Relaxed point defects in Cu2GaAlSe2S2 (C2)

Each is one defect in a periodic cell, named by the atoms that it adds and removes. Nearby atoms may have rearranged, and its site needn't be the most stable one. Unless it was free, the lattice is the bulk crystal's, which may come from another functional.

One Cu vacancy (Al8Cu15Ga8S16Se16), relaxed in r2SCAN:
63
Lattice="7.7137 0 -7.7355 -19.2842 -10.7883 19.3387 -19.2658 0 3.9175" pbc="T T T"
Cu 3.857 -0.015 -3.868
Cu -3.835 -0.017 -3.818
Al 1.897 -2.467 -1.96
S 0.043 -1.199 -1.973
Cu -1.895 -2.398 -1.913
S -7.677 -1.215 -1.948
S -3.875 -1.215 -1.87
S -11.595 -1.199 -1.845
Se -1.958 -3.882 0.01
Cu -7.718 -0.017 0
Cu -5.777 -2.412 1.942
S -3.819 -1.215 1.914
Al -9.633 -2.498 1.959
Cu -13.489 -2.412 1.975
S -15.446 -1.215 2.003
S -11.525 -1.217 1.967
S -7.741 -1.217 1.951
Cu -7.704 -5.423 3.88
Ga -11.559 -5.285 3.886
Ga -3.857 -5.302 3.868
Se -17.308 -3.882 3.908
Se -13.523 -3.896 3.893
Se -9.598 -3.897 3.903
Se -5.811 -3.905 3.853
S -11.529 -6.609 5.795
S -7.738 -6.619 5.834
Al -13.49 -2.478 5.827
Cu -17.371 -2.398 5.831
Al -21.163 -2.467 5.878
Ga -7.714 -5.276 7.735
Se -17.382 -3.897 7.75
Cu -19.275 -5.423 7.773
Cu -11.557 -5.414 7.755
Ga -15.42 -5.285 7.767
Se -21.169 -3.905 7.8
Se -13.456 -3.896 7.76
Al -21.196 -7.926 9.665
Al -13.497 -7.926 9.724
Cu -17.347 -7.82 9.694
S -23.091 -6.625 9.69
S -19.307 -6.621 9.727
S -15.386 -6.621 9.662
S -11.602 -6.625 9.698
Se -13.361 -9.356 11.603
Se -21.177 -9.286 11.647
Se -17.375 -9.299 11.613
Cu -23.136 -5.414 11.634
Al -17.348 -7.895 13.549
Cu -13.504 -7.848 13.473
Al -25.058 -7.895 13.575
Cu -21.203 -7.811 13.562
S -26.955 -6.619 13.554
S -23.164 -6.609 13.593
Cu -28.903 -7.848 13.651
Ga -19.276 -10.709 15.49
Ga -27.044 -10.636 15.498
Se -29.046 -9.356 15.521
Se -25.032 -9.299 15.511
Se -21.23 -9.286 15.477
Se -17.326 -9.285 15.492
Ga -30.845 -10.709 19.37
Ga -23.076 -10.636 19.361
Se -32.794 -9.285 19.368
